Relaxed crystal structures

Fe3Co (R-3m), relaxed in r2SCAN:
{"group": "R-3m", "cell": {"a": 8.02, "c": 2.472}, "sites": [["Co", "3a", 0, 0, 0], ["Fe", "9e", 0.5, 0, 0]]}

MnFe2Co2 (R-3m), relaxed in r2SCAN:
{"group": "R-3m", "cell": {"a": 4.029, "c": 12.565}, "sites": [["Mn", "3a", 0, 0, 0], ["Fe", "6c", 0, 0, 0.2072], ["Co", "6c", 0, 0, 0.4033]]}
